Relaxed structures from a DFT study of one Xe atom in organosilicate glass (SiCOH) with two methyl groups to three Si (modelled as Si27C18O45H54)

They can include metastable forms, forms that only their symmetry keeps from distorting, and reference structures, such as a clean host or a free molecule. Many lattices were held, and may come from another functional. Learned potentials proposed many of the starting structures, and made any amorphous part.

A cell of the film with one added Xe (18 C, 54 H, 45 O, 27 Si and 1 Xe atoms), relaxed in r2SCAN+rVV10:
145
Lattice="12.1381 -0.1756 0.0355 -0.1779 12.2876 0.3125 0.0369 0.3095 12.2571" pbc="T T T"
H 10.781 5.292 0.242
O 1.249 7.276 0.374
H 3.795 9.431 0.514
C 4.315 10.396 0.45
O 1.937 11.893 0.452
H 2.039 3.395 0.708
H 9.254 3.169 0.766
C 9.85 2.271 0.947
H 5.308 10.28 0.893
O 7.116 4.444 0.998
Si 10.769 9.297 1.031
O 4.214 0.845 1.061
H 9.165 1.446 1.172
Si 5.592 1.657 1.19
H 11.866 4.33 1.245
C 11.274 5.248 1.216
O 4.584 6.708 1.159
O 11.808 10.544 1.242
H 8.698 10.593 1.211
Si 3.303 11.679 1.293
H 8.395 8.861 1.393
Si 0.172 6.889 1.54
O 6.773 0.603 1.595
C 9.088 9.669 1.65
H 10.459 2.449 1.839
O 11.35 8.003 1.808
H 10.5 5.169 1.987
O 5.528 2.83 2.32
Si 6.575 4.084 2.512
Si 4.924 6.672 2.731
H 9.07 9.781 2.737
O 2.919 11.253 2.808
O 0.994 6.563 2.905
O 6.433 10.511 3.034
O 5.759 5.349 3.109
O 5.811 7.972 3.122
Si 6.814 12.07 3.287
H 8.434 2.736 3.43
H 1.254 1.328 3.546
O 2.067 8.854 3.496
C 7.967 3.702 3.64
H 8.734 4.48 3.559
O 3.561 6.662 3.585
H 11.363 12.168 3.611
O 8.355 12.209 3.736
H 1.417 3.084 3.772
Si 2.092 7.272 3.85
H 2.807 2.021 4.025
Si 5.831 9.336 3.98
Si 2.846 10.179 4.001
H 11.042 10.487 4.032
O 5.995 0.366 4.103
C 1.722 2.104 4.159
C 11.03 11.511 4.419
O 4.34 9.734 4.456
H 7.613 3.692 4.673
H 11.068 5.504 4.874
H 10.91 7.269 4.906
Si 9.361 11.972 5.01
H 11.762 11.553 5.231
O 6.746 9.184 5.301
O 2.086 10.804 5.268
O 1.746 6.998 5.398
O 9.515 1.073 5.548
C 11.065 6.381 5.529
Si 5.671 0.371 5.705
O 4.095 0.132 5.913
Si 1.283 1.963 5.944
H 5.587 2.787 5.863
O 8.758 10.77 5.933
O 11.845 2.079 6.228
H 7.22 2.175 6.218
H 9.434 4.072 6.223
H 10.215 6.295 6.213
C 6.153 2.005 6.383
Si 0.515 6.69 6.417
Si 7.344 10.172 6.465
O 1.593 0.481 6.552
Si 2.544 11.631 6.604
Si 10.332 1.84 6.737
O 6.312 11.418 6.698
O 2.15 3.072 6.759
H 3.945 5.517 7.016
C 9.561 3.465 7.124
O 0.831 5.325 7.239
H 5.942 2.091 7.45
O 0.46 7.928 7.474
H 8.584 3.356 7.602
H 2.497 9.459 7.716
H 10.215 4.014 7.811
Si 1.975 4.3 7.8
H 8.121 8.301 7.814
C 3.586 5.172 7.992
C 7.55 9.214 8.009
C 2.753 10.477 8.023
O 10.315 0.89 8.057
H 4.342 4.506 8.421
H 6.566 8.924 8.388
H 3.792 10.475 8.372
H 3.497 6.045 8.647
H 9.889 6.944 8.799
H 8.069 9.783 8.786
H 7.114 12.274 8.825
H 2.112 10.744 8.868
Si -0.047 8.156 8.997
O 11.528 9.508 9.139
H 7.39 1.613 9.206
O 1.44 3.674 9.205
C 7.717 0.576 9.329
Si 9.546 0.477 9.424
H 11.068 5.747 9.374
Xe 3.954 1.197 9.49
H 7.168 4.209 9.493
C 10.747 6.789 9.464
O 1.231 8.083 10.013
H 6.324 7.565 10.088
O 9.789 11.23 10.094
H 7.289 0.218 10.273
C 7.69 4.373 10.443
H 8.147 5.368 10.399
Si 11.097 10.352 10.438
H 8.491 3.632 10.521
H 10.403 6.956 10.49
O 10.026 1.451 10.624
Si 1.114 4.035 10.753
O 1.111 5.652 10.878
O 0.164 11.503 10.911
O 11.735 3.369 11.118
O 3.376 7.051 11.109
C 6.125 7.833 11.13
Si 1.763 7.089 11.167
H 5.868 8.895 11.168
O 5.191 5.195 11.554
H 4.466 10.949 11.646
H 3.331 3.727 11.718
H 7.058 7.694 11.69
O 10.751 9.33 11.665
Si 10.942 2.115 11.778
Si 6.498 4.254 11.832
Si 4.803 6.762 11.822
H 2.353 2.276 11.975
O 6.009 2.701 12.045
C 2.326 3.364 11.952
O 12.052 1.049 12.308
Si 0.406 12.062 12.424

A cell of the film with one added Xe (18 C, 54 H, 45 O, 27 Si and 1 Xe atoms), relaxed in r2SCAN+rVV10:
145
Lattice="12.1381 -0.1756 0.0355 -0.1779 12.2876 0.3125 0.0369 0.3095 12.2571" pbc="T T T"
O 12.052 0.745 0.102
H 10.626 5.243 0.335
O 1.049 7.385 0.333
C 4.376 10.439 0.504
O 1.985 11.914 0.524
H 3.853 9.476 0.563
H 1.928 3.421 0.676
Si 10.69 9.401 0.823
H 9.213 3.059 0.879
H 8.253 9.251 0.946
H 5.368 10.317 0.948
H 8.778 10.945 0.913
O 4.274 0.911 1.015
O 7.182 4.479 1.027
O 4.937 6.901 0.971
C 9.862 2.199 1.059
Si 5.665 1.689 1.205
O 11.843 10.513 1.152
H 11.813 4.39 1.326
C 11.163 5.268 1.286
C 9.013 9.951 1.31
Si 3.373 11.739 1.333
H 9.237 1.356 1.367
Si -0.027 6.992 1.499
O 11.057 8.049 1.636
O 6.803 0.625 1.683
H 10.519 2.448 1.899
H 10.426 5.177 2.092
O 5.557 2.872 2.316
H 8.92 9.998 2.396
Si 6.559 4.158 2.517
Si 4.962 6.783 2.577
O 0.818 6.817 2.874
O 3.054 11.378 2.884
O 5.663 5.407 3.027
O 6.481 10.557 3.146
O 3.463 6.808 3.163
O 5.831 8.017 3.162
Si 6.897 12.111 3.374
H 8.464 2.938 3.512
O 2.06 9.021 3.49
H 11.428 11.847 3.499
C 7.896 3.848 3.728
H 8.589 4.697 3.738
Si 2.068 7.414 3.694
O 8.463 12.223 3.739
H 0.745 1.237 3.906
H 10.916 10.247 4.016
Si 2.909 10.277 4.049
H 2.352 1.939 4.119
H 0.929 2.987 4.147
Si 5.867 9.358 4.05
O 6.169 0.439 4.248
C 1.307 2.001 4.444
C 11.062 11.278 4.358
O 4.371 9.747 4.517
H 7.474 3.757 4.731
H 11.072 5.918 4.713
H 11.049 7.661 5.007
Si 9.472 11.924 4.998
H 11.842 11.255 5.125
O 1.89 7.008 5.247
O 2.181 10.897 5.338
O 6.778 9.161 5.369
O 9.757 1.027 5.519
C 11.168 6.683 5.488
H 10.072 4.075 5.735
Si 5.815 0.379 5.843
O 8.801 10.775 5.936
O 4.222 0.197 5.985
H 10.348 6.552 6.202
Si 1.22 1.83 6.278
H 7.382 2.171 6.3
Si 0.664 6.771 6.299
H 5.705 2.758 6.386
Si 7.424 10.141 6.516
C 6.375 1.93 6.646
C 9.775 3.653 6.698
Si 2.725 11.62 6.705
O 1.758 0.393 6.818
Si 10.249 1.882 6.82
H 8.706 3.832 6.838
O 6.38 11.363 6.806
O 11.859 1.792 6.915
O 2.147 3.022 6.894
O 0.865 5.337 7.038
H 4 5.439 7.107
O 0.772 7.963 7.406
H 10.317 4.199 7.479
H 2.969 9.369 7.65
H 6.404 1.838 7.734
Si 1.922 4.345 7.8
H 8.099 8.168 7.765
C 7.743 9.169 8.03
C 3.094 10.389 8.026
C 3.518 5.227 8.068
O 9.562 1.259 8.15
H 4.127 10.503 8.373
H 3.348 6.186 8.573
H 10.03 7.246 8.598
H 6.824 9.053 8.607
H 4.208 4.639 8.683
H 8.492 9.652 8.664
Si 0.177 8.215 8.892
H 2.429 10.513 8.885
O 11.881 9.605 9.036
H 11.084 5.897 9.077
O 1.255 3.842 9.192
C 10.857 6.952 9.253
H 6.934 11.903 9.266
Si 9.379 0.42 9.518
Xe 3.94 1.278 9.533
H 7.374 4.012 9.547
H 5.568 7.444 9.525
O 10.055 11.327 9.696
O 1.389 8.001 9.968
H 7.073 0.947 10.13
C 7.431 12.327 10.144
H 8.129 5.424 10.3
H 10.515 7.058 10.287
Si 11.293 10.469 10.259
C 7.829 4.385 10.473
C 5.668 7.818 10.549
H 5.261 8.834 10.582
H 8.734 3.798 10.655
O 9.955 1.253 10.782
Si 0.919 4.076 10.758
H 6.736 7.874 10.788
O 0.294 11.613 10.869
O 0.785 5.679 10.984
H 7.34 11.611 10.97
O 11.58 3.291 11.096
Si 1.631 7.022 11.226
O 3.196 6.697 11.351
O 5.297 5.171 11.531
O 10.784 9.469 11.452
H 3.182 3.866 11.656
Si 4.772 6.707 11.699
H 4.536 10.996 11.701
Si 6.618 4.265 11.847
Si 10.889 2.03 11.851
H 2.301 2.352 11.895
C 2.206 3.437 11.903
O 6.157 2.704 12.067
Si 0.473 12.088 12.42

A cell of the film with one added Xe (18 C, 54 H, 45 O, 27 Si and 1 Xe atoms), relaxed in r2SCAN+rVV10:
145
Lattice="12.1381 -0.1756 0.0355 -0.1779 12.2876 0.3125 0.0369 0.3095 12.2571" pbc="T T T"
O 1.016 7.251 0.206
H 10.743 5.073 0.404
H 9.204 3.131 0.613
H 3.872 9.623 0.583
C 4.34 10.615 0.568
C 9.716 2.181 0.784
O 1.832 11.848 0.773
H 8.959 1.398 0.893
Si 10.598 9.256 1.014
H 5.345 10.53 0.99
O 4.051 1.048 1.119
O 7.076 4.518 1.091
O 4.712 6.896 1.214
Si 5.459 1.802 1.298
C 11.297 5.118 1.346
O 11.662 10.462 1.303
H 8.561 10.585 1.329
H 11.968 4.256 1.372
H 8.212 8.848 1.353
Si 0.079 6.868 1.483
Si 3.281 11.815 1.475
H 10.243 2.259 1.741
O 11.153 7.904 1.71
C 8.928 9.613 1.673
O 6.589 0.724 1.762
H 10.573 5.02 2.162
O 5.4 2.987 2.41
Si 6.512 4.186 2.605
O 1.035 6.759 2.79
Si 4.962 6.828 2.801
H 8.922 9.629 2.767
O 3.114 11.459 3.051
O 8.63 0.025 3.244
O 5.745 5.481 3.203
O 5.873 8.096 3.239
O 6.391 10.675 3.244
H 8.458 2.869 3.321
O 2.116 9.071 3.437
Si 6.845 12.224 3.418
H 11.523 12.135 3.485
O 3.557 6.85 3.591
C 7.875 3.701 3.727
Si 2.081 7.482 3.772
H 8.552 4.545 3.898
H 11.054 10.484 3.869
H 1.252 1.105 3.968
Si 5.865 9.431 4.141
Si 2.918 10.29 4.14
H 0.987 2.848 4.188
C 11.108 11.5 4.271
O 6.319 0.571 4.416
H 2.603 2.159 4.385
H 10.867 5.954 4.382
C 1.536 1.976 4.561
O 4.36 9.737 4.641
H 7.484 3.384 4.699
H 10.8 7.689 4.717
Si 9.461 12.067 4.826
H 11.807 11.474 5.112
C 10.895 6.701 5.18
O 9.688 1.187 5.328
O 1.612 7.273 5.296
O 6.811 9.251 5.435
O 2.141 10.828 5.444
H 10.021 6.545 5.822
O 8.819 10.91 5.773
Si 5.848 0.391 5.973
H 10.19 4.13 6.075
Si 0.309 6.757 6.127
O 4.094 12.342 6.29
Si 1.244 1.767 6.37
H 5.606 2.773 6.468
Si 7.542 10.245 6.517
O 0.597 5.211 6.556
O 11.819 1.574 6.829
Si 10.219 1.78 6.75
H 3.665 5.54 6.836
Xe 6.741 6.012 6.753
Si 2.757 11.557 6.783
C 6.128 1.93 6.933
C 9.794 3.556 6.916
O 6.486 11.419 6.933
O 1.864 0.381 6.955
H 7.19 2.171 7.022
H 8.716 3.718 6.966
O 1.978 3.008 7.126
O 0.2 7.691 7.447
Si 1.612 4.505 7.624
H 8.773 8.49 7.628
H 10.244 3.955 7.832
C 3.164 5.476 7.807
H 3.804 9.578 7.76
O 9.491 0.917 7.922
H 5.724 1.808 7.944
C 8.092 9.278 7.966
C 3.112 10.349 8.116
H 2.969 6.496 8.153
H 3.855 5.002 8.514
H 7.253 8.81 8.485
H 2.196 9.859 8.456
H 8.637 9.905 8.674
O 0.774 4.394 9.016
H 9.689 6.875 8.964
H 3.566 10.846 8.98
Si 12.014 7.695 9.055
O 11.752 9.289 9.283
Si 9.465 0.382 9.447
H 7.1 4.1 9.597
H 10.797 5.623 9.558
C 10.564 6.692 9.597
H 7.01 11.75 9.595
O 1.214 7.451 9.842
O 10.131 11.278 9.818
H 6.149 7.689 9.997
H 7.192 1.035 10.101
H 2.042 1.728 10.064
H 3.308 2.963 10.174
C 7.555 12.376 10.309
O 10.179 1.484 10.4
H 8.019 5.404 10.355
Si 11.232 10.281 10.435
Si 1.1 3.944 10.546
C 7.623 4.396 10.514
C 2.367 2.617 10.616
H 8.468 3.714 10.646
H 10.287 6.953 10.625
O 0.317 11.325 11.041
C 6.111 7.939 11.063
O 11.823 3.333 11.25
Si 1.815 6.867 11.217
O 3.386 7.227 11.239
H 5.885 9.006 11.153
O 1.621 5.268 11.338
H 7.535 11.879 11.286
H 7.109 7.768 11.483
H 2.579 2.327 11.649
O 5.167 5.314 11.639
O 10.567 9.399 11.638
Si 10.941 2.055 11.713
H 4.464 11.231 11.776
Si 6.448 4.341 11.923
Si 4.834 6.897 11.878
O 5.928 2.799 12.145
O 11.958 0.93 12.291
Si 0.364 11.96 12.544

A cell of the film (18 C, 54 H, 45 O and 27 Si atoms), relaxed in r2SCAN+rVV10:
144
Lattice="12.1381 -0.1756 0.0355 -0.1779 12.2876 0.3125 0.0369 0.3095 12.2571" pbc="T T T"
H 10.821 5.11 0.312
C 4.429 10.602 0.531
H 9.268 3.14 0.619
H 3.978 9.604 0.58
O 1.915 11.814 0.67
C 9.822 2.218 0.807
H 9.1 1.411 0.968
Si 10.644 9.307 0.988
H 5.435 10.548 0.955
O 4.117 1.042 1.053
O 7.106 4.542 1.092
O 4.662 6.826 1.217
Si 5.515 1.804 1.274
H 12.012 4.301 1.329
C 11.343 5.164 1.272
H 8.269 8.881 1.348
O 11.709 10.518 1.263
H 8.602 10.621 1.329
Si 0.131 6.906 1.436
Si 3.349 11.807 1.405
H 10.376 2.352 1.743
O 11.216 7.952 1.663
C 8.98 9.651 1.668
O 6.641 0.741 1.779
H 10.592 5.073 2.064
O 5.421 2.996 2.377
Si 6.531 4.192 2.598
O 1.058 6.768 2.761
Si 4.956 6.809 2.797
H 8.978 9.662 2.761
O 3.157 11.468 2.982
O 5.771 5.484 3.214
O 5.851 8.107 3.18
O 6.415 10.675 3.22
O 8.643 0.015 3.31
H 8.461 2.848 3.322
O 2.171 9.075 3.358
Si 6.862 12.22 3.434
H 11.477 11.909 3.506
O 3.565 6.832 3.615
C 7.886 3.689 3.721
Si 2.099 7.499 3.744
H 0.691 1.408 3.923
H 8.574 4.526 3.89
Si 5.872 9.427 4.102
Si 2.942 10.307 4.075
H 10.951 10.327 4.058
H 2.317 2.054 4.172
H 0.921 3.136 4.255
O 6.304 0.547 4.425
H 10.89 5.969 4.357
C 11.063 11.372 4.364
C 1.273 2.127 4.5
O 4.377 9.766 4.617
H 7.487 3.383 4.692
H 10.793 7.699 4.708
Si 9.45 12.045 4.909
C 10.901 6.708 5.164
H 11.797 11.389 5.175
O 1.601 7.354 5.266
O 9.744 1.186 5.366
O 6.825 9.217 5.386
O 2.127 10.849 5.351
H 10.028 6.534 5.801
O 4.2 0.126 5.94
O 8.749 10.954 5.891
Si 5.794 0.366 5.97
H 10.116 4.176 6.014
Si 0.323 6.788 6.103
Si 1.165 1.864 6.321
H 5.714 2.755 6.491
O 0.663 5.247 6.506
Si 7.461 10.207 6.531
Si 2.676 11.614 6.696
O 1.742 0.423 6.799
Si 10.185 1.864 6.781
H 3.793 5.534 6.774
O 11.79 1.759 6.935
C 9.688 3.631 6.859
H 8.605 3.781 6.855
O 6.346 11.335 6.922
C 6.148 1.868 6.965
O 2.037 3.038 7.045
H 7.22 2.02 7.107
O 0.201 7.704 7.433
Si 1.697 4.54 7.558
H 8.742 8.488 7.627
C 3.261 5.497 7.732
H 10.096 4.072 7.776
H 3.712 9.671 7.755
O 9.462 1.021 7.968
H 5.69 1.765 7.955
C 7.948 9.168 7.955
H 3.063 6.526 8.05
C 2.989 10.434 8.064
H 7.102 8.565 8.292
H 2.065 9.933 8.363
H 3.925 5.037 8.473
H 8.332 9.748 8.797
H 3.388 10.95 8.944
O 0.874 4.439 8.959
H 9.729 6.898 9.009
Si 12.05 7.716 9.046
O 11.781 9.31 9.267
Si 9.464 0.391 9.457
H 7.198 4.211 9.585
H 10.845 5.644 9.583
C 10.616 6.714 9.624
H 6.993 11.806 9.577
O 10.116 11.275 9.731
O 1.27 7.484 9.809
H 2.111 1.766 10.028
H 6.324 7.717 10.114
H 7.21 1.032 10.189
H 3.366 3.01 10.171
C 7.557 12.374 10.325
H 8.152 5.43 10.441
Si 11.233 10.32 10.389
O 10.206 1.42 10.465
Si 1.145 3.973 10.493
C 7.711 4.431 10.528
C 2.418 2.655 10.591
H 8.525 3.709 10.638
H 10.359 6.979 10.656
O 0.299 11.4 10.982
O 11.849 3.347 11.15
Si 1.869 6.889 11.181
O 3.448 7.216 11.183
C 6.195 7.935 11.178
O 1.635 5.296 11.31
H 5.964 8.999 11.281
H 7.543 11.81 11.264
H 2.609 2.36 11.626
O 5.216 5.297 11.61
O 10.582 9.457 11.613
Si 11.012 2.075 11.709
H 7.154 7.747 11.675
H 4.545 11.186 11.73
Si 6.511 4.348 11.914
Si 4.868 6.873 11.88
O 6.02 2.797 12.129
O 12.082 1.001 12.294
O 1.131 7.6 12.434
Si 0.421 12 12.495

A cell of the film (18 C, 54 H, 45 O and 27 Si atoms), relaxed in r2SCAN+rVV10:
144
Lattice="12.1381 -0.1756 0.0355 -0.1779 12.2876 0.3125 0.0369 0.3095 12.2571" pbc="T T T"
H 10.82 5.13 0.307
C 4.428 10.604 0.531
H 9.273 3.151 0.618
H 3.969 9.608 0.572
O 1.919 11.828 0.651
C 9.823 2.225 0.802
H 9.096 1.421 0.961
Si 10.657 9.313 0.994
H 5.429 10.54 0.965
O 4.123 1.044 1.055
O 7.104 4.55 1.089
O 4.635 6.81 1.222
Si 5.52 1.807 1.274
H 12.003 4.308 1.323
C 11.341 5.175 1.268
H 8.28 8.89 1.35
O 11.718 10.529 1.259
H 8.616 10.629 1.338
Si 0.14 6.911 1.44
Si 3.346 11.812 1.399
H 10.379 2.352 1.737
O 11.233 7.964 1.675
C 8.992 9.657 1.674
O 6.649 0.747 1.776
H 10.587 5.087 2.058
O 5.425 3 2.377
Si 6.534 4.198 2.596
O 1.066 6.76 2.765
Si 4.95 6.808 2.798
H 8.989 9.664 2.767
O 3.139 11.47 2.973
O 5.774 5.489 3.215
O 5.844 8.113 3.161
O 6.42 10.678 3.211
O 8.648 0.015 3.311
H 8.464 2.853 3.316
O 2.169 9.073 3.356
Si 6.868 12.223 3.43
H 11.481 11.885 3.504
O 3.569 6.834 3.632
C 7.892 3.695 3.716
Si 2.099 7.498 3.75
H 0.681 1.389 3.937
H 8.58 4.531 3.883
Si 5.87 9.431 4.089
Si 2.937 10.309 4.067
H 10.949 10.307 4.062
H 2.295 2.07 4.178
H 0.876 3.123 4.267
O 6.307 0.547 4.42
H 10.887 5.968 4.354
C 11.065 11.353 4.363
C 1.251 2.121 4.511
O 4.377 9.775 4.602
H 7.494 3.39 4.689
H 10.784 7.696 4.71
Si 9.455 12.034 4.908
C 10.896 6.705 5.163
H 11.799 11.37 5.175
O 1.594 7.36 5.27
O 2.127 10.849 5.348
O 9.758 1.171 5.369
O 6.82 9.213 5.374
H 10.023 6.525 5.799
O 4.201 0.126 5.931
O 8.748 10.943 5.887
Si 5.796 0.364 5.964
H 10.127 4.16 6.014
Si 0.318 6.786 6.102
Si 1.16 1.856 6.332
H 5.718 2.751 6.489
O 0.662 5.244 6.498
Si 7.456 10.199 6.522
Si 2.681 11.611 6.693
O 1.748 0.419 6.804
Si 10.186 1.85 6.788
H 8.611 3.772 6.849
H 3.789 5.538 6.761
C 9.693 3.619 6.859
O 6.345 11.33 6.913
O 11.789 1.741 6.961
C 6.151 1.863 6.962
O 2.031 3.035 7.049
H 7.223 2.014 7.105
O 0.193 7.697 7.436
Si 1.696 4.541 7.552
H 8.707 8.457 7.621
C 3.261 5.498 7.72
H 3.721 9.667 7.747
H 10.099 4.062 7.776
C 7.932 9.158 7.949
O 9.449 1.009 7.968
H 5.692 1.759 7.952
H 3.064 6.525 8.043
C 2.999 10.429 8.058
H 7.073 8.578 8.295
H 2.075 9.928 8.359
H 3.928 5.036 8.458
H 8.334 9.736 8.785
H 3.4 10.945 8.937
O 0.874 4.451 8.955
H 9.723 6.895 9.014
Si 12.043 7.717 9.048
O 11.768 9.311 9.263
Si 9.453 0.389 9.462
H 7.197 4.216 9.582
H 10.84 5.644 9.591
C 10.61 6.713 9.629
H 6.983 11.8 9.593
O 10.101 11.271 9.744
O 1.263 7.495 9.813
H 2.11 1.775 10.024
H 6.35 7.724 10.146
H 7.198 1.035 10.189
H 3.364 3.02 10.168
C 7.547 12.377 10.334
H 8.147 5.437 10.439
Si 11.228 10.319 10.39
O 10.198 1.426 10.459
Si 1.142 3.982 10.489
C 7.71 4.438 10.525
C 2.415 2.664 10.588
H 8.526 3.718 10.636
H 10.354 6.98 10.66
O 0.296 11.403 10.973
O 11.844 3.355 11.139
Si 1.869 6.896 11.18
O 3.45 7.219 11.173
C 6.2 7.937 11.209
O 1.63 5.304 11.309
H 5.97 9.002 11.313
H 7.534 11.823 11.28
H 2.606 2.369 11.623
O 5.213 5.298 11.607
O 10.591 9.453 11.62
Si 11.009 2.082 11.7
H 7.149 7.744 11.723
H 4.557 11.191 11.732
Si 6.51 4.353 11.911
Si 4.862 6.872 11.884
O 6.022 2.801 12.128
O 12.082 1.009 12.281
O 1.141 7.606 12.44
Si 0.424 12.009 12.483

A cell of the film with one added Xe (18 C, 54 H, 45 O, 27 Si and 1 Xe atoms), relaxed in r2SCAN+rVV10:
145
Lattice="12.2926 -0.1886 -0.4651 -0.1906 12.2777 -0.1508 -0.4662 -0.141 12.1896" pbc="T T T"
C 3.073 7.043 -0.205
O 5.139 8.952 -0.157
O 11.074 10.462 -0.241
O 10.481 2.589 -0.015
H 8.999 5.235 0.05
Si 2.156 11.356 -0.023
Si 5.019 0.53 0.053
H 3.762 6.303 0.216
H 2.069 6.805 0.162
O 0.805 2.436 0.3
H 10.737 5.301 0.336
Si 3.6 8.725 0.299
H 8.748 12.099 0.32
O 3.558 0.063 0.57
O 5.463 3.66 0.609
C 9.765 5.587 0.749
Si 11.799 2.074 0.793
O 7.965 2.725 0.767
Si 9.621 7.394 0.935
O 7.127 10.237 0.982
Si 11.84 11.219 0.959
O 11.617 0.494 1.132
O 1.144 11.242 1.228
O 5.868 1.162 1.29
Si 6.488 2.677 1.412
O 8.111 7.813 1.407
H 9.623 5.05 1.69
O 3.451 8.959 1.889
O 10.657 8.016 2.054
Si 7.642 9.201 2.115
C 12.033 3.018 2.352
O 11.451 10.548 2.375
H -0.126 4.277 2.629
H 7.403 0.088 2.938
H 1.888 6.425 2.881
H 0.739 7.775 2.913
O 8.948 9.829 2.856
H 2.537 0.498 3.041
H 11.173 2.9 3.018
O 6.579 3.118 2.951
Si 10.511 9.367 2.977
H 3.537 3.424 3.077
O 6.471 8.957 3.176
H 0.629 2.843 3.345
C 1.621 7.351 3.403
Si 3.06 8.496 3.395
H 4.154 5.029 3.518
H 9.017 4.527 3.791
C 4.024 4.001 3.872
C 7.626 0.169 4.005
O 4.33 7.683 4.015
C 2.315 0.377 4.105
H 8.007 11.564 4.149
H 1.247 0.157 4.213
H 8.266 1.046 4.155
Si 5.658 3.273 4.302
O 2.756 9.837 4.26
O 6.736 6.637 4.372
H 1.341 7.076 4.426
Si 5.882 8.019 4.368
O 4.742 11.57 4.38
H 9.732 5.981 4.509
H 2.527 1.323 4.615
H 3.353 4.025 4.737
C 9.114 5.102 4.718
C 10.993 9.085 4.725
Si 3.16 11.344 4.721
Si 6.108 0.31 5.021
O 5.482 1.817 4.991
H 10.416 8.278 5.186
O 6.499 4.202 5.334
Si 7.435 5.531 5.338
H -0.235 9.031 5.265
H 10.815 9.998 5.305
H 9.646 4.475 5.441
C 5.963 8.873 5.982
H 5.335 9.765 5.955
H 6.98 9.183 6.236
O 2.967 11.438 6.331
O 6.506 -0.038 6.559
H 8.399 2.179 6.636
Xe 0.42 3.556 6.697
H 4.535 5.34 6.718
O 7.485 6.121 6.843
H 5.606 8.226 6.789
H 11.88 0.356 7.294
H 3.645 3.929 7.314
C 8.843 2.219 7.637
C 4.112 4.874 7.612
H 9.484 3.105 7.686
H 3.235 8.678 7.736
H 11.777 10.972 7.749
H 9.477 1.336 7.761
Si 3.17 11.116 7.902
H 3.327 5.53 8.004
H 1.576 9.245 7.968
Si 6.204 11.835 7.959
C 11.951 -0.252 8.201
C 2.615 9.4 8.279
O 7.299 10.687 8.289
O 4.733 11.282 8.308
H 9.979 5.875 8.389
Si 7.604 6.476 8.423
O 6.422 3.399 8.453
O 7.617 8.09 8.563
H 11.04 -0.102 8.791
O 2.517 -0.048 8.883
Si 7.5 2.28 8.899
Si 5.39 4.568 8.897
O 6.74 0.847 9.018
C 9.157 5.759 9.104
O 6.27 5.914 9.182
H 9.045 4.695 9.326
H 11.417 7.731 9.292
H 2.686 9.183 9.349
Si 7.701 9.509 9.312
Si 1.154 0.353 9.655
H 11.438 3.98 9.83
H 0.651 4.993 9.842
O 9.226 9.766 9.792
O 1.214 1.938 10.009
H 9.444 6.252 10.036
C 11.727 8.463 10.045
H 0.01 9.437 10.014
O 4.64 4.116 10.264
O 8.087 2.663 10.376
O 6.712 9.507 10.581
C 0.133 4.475 10.656
H 2.613 6.778 10.897
Si 10.248 9.144 10.894
O 0.883 11.796 10.901
H 9.205 -0.209 11.055
O 4.394 1.583 11.143
H 7.453 -0.109 11.221
Si 1.079 3.006 11.231
H 0.106 8.15 11.211
Si 4.142 3.175 11.455
H -0.021 5.196 11.465
O 5.113 11.384 11.472
C 8.397 0.17 11.687
O 2.572 3.433 11.727
O 9.469 7.96 11.692
Si 8.497 1.989 11.806
O 2.249 9.753 11.765
Si 5.79 9.949 11.812
